Relaxed structures: P21/m Ta2Se3(10-1) on Fm-3m NaH(100)

1 cell of Ta2Se3(10-1) on 3 of NaH(100), with [010] along [011]; the film is strained by +1.8% and −1.5% in the plane and −0.1% along its normal. The learned potential PET-MAD placed the film on the substrate, for up to three pairs of terminations. DFT then relaxed up to 6 Å on each side of the interface, with the rest of the substrate held and the rest of the film rigid, and the same atoms of each slab alone.

The interface (24 H, 24 Na, 12 Se and 8 Ta atoms), relaxed in r2SCAN+rVV10:
68
Lattice="3.3651 0 0 0 10.0954 0 0 0 43.2" pbc="T T F"
H 3.363 0.004 7.204
Na 1.685 1.683 7.226
H 3.363 3.369 7.204
Na 1.685 5.048 7.226
H 3.363 6.734 7.204
Na 1.685 8.413 7.226
Na 0.01 0.007 9.594
H 1.685 1.69 9.6
Na 0.01 3.372 9.594
H 1.685 5.055 9.6
Na 0.01 6.737 9.594
H 1.685 8.42 9.6
H 0 0 11.968
Na 1.683 1.683 11.968
H 0 3.365 11.968
Na 1.683 5.048 11.968
H 0 6.73 11.968
Na 1.683 8.413 11.968
Na 0 0 14.348
H 1.683 1.683 14.348
Na 0 3.365 14.348
H 1.683 5.048 14.348
Na 0 6.73 14.348
H 1.683 8.413 14.348
H 0 0 16.727
Na 1.683 1.683 16.727
H 0 3.365 16.727
Na 1.683 5.048 16.727
H 0 6.73 16.727
Na 1.683 8.413 16.727
Na 0 0 19.107
H 1.683 1.683 19.107
Na 0 3.365 19.107
H 1.683 5.048 19.107
Na 0 6.73 19.107
H 1.683 8.413 19.107
Na 1.682 5.079 21.445
H 0 10.093 21.4
Na 1.683 1.711 21.454
H 0 6.663 21.521
Na 1.682 8.37 21.492
H 0 3.469 21.591
H 1.683 1.659 23.64
Na 0 0.028 23.705
H 1.682 8.429 23.735
Na 0 3.024 24.238
Na 3.364 7.2 24.489
H 0.001 5.191 25.435
Se 0 0.014 26.587
Se 1.683 3.173 26.684
Se 1.683 7.11 27.041
Ta 0.001 5.146 27.344
Ta 0 1.877 28.323
Ta 1.683 9.492 28.45
Ta 1.683 6.188 29.461
Se 0 4.267 29.789
Se 1.683 1.286 30.138
Se 0 8.172 30.19
Se 3.364 2.867 32.642
Se 1.682 6.019 32.551
Se 1.684 9.999 32.872
Ta 0.001 8.049 33.173
Ta 3.364 4.773 34.31
Ta 1.681 2.246 34.439
Ta 1.679 9.064 35.204
Se 3.363 7.199 35.694
Se 0.001 0.865 36.01
Se 1.681 4.151 36.144

The strained slab of P21/m Ta2Se3(10-1) alone (12 Se and 8 Ta atoms), relaxed in r2SCAN+rVV10:
20
Lattice="3.3651 0 0 0 10.0954 0 0 0 23.04" pbc="T T F"
Se 3.361 0.034 6.674
Se 1.678 3.295 6.791
Se 1.678 7.06 7.19
Ta 3.361 5.163 7.672
Ta 3.36 1.909 8.399
Ta 1.679 9.512 8.54
Ta 1.678 6.214 9.69
Se 3.361 4.28 10.032
Se 1.678 1.322 10.215
Se 3.361 8.233 10.325
Se 1.682 6.077 12.69
Se 3.365 2.926 12.781
Se 1.685 10.058 13.011
Ta 0.001 8.108 13.312
Ta 3.364 4.832 14.449
Ta 1.681 2.304 14.578
Ta 1.679 9.123 15.343
Se 3.364 7.257 15.833
Se 0.001 0.923 16.149
Se 1.681 4.21 16.283
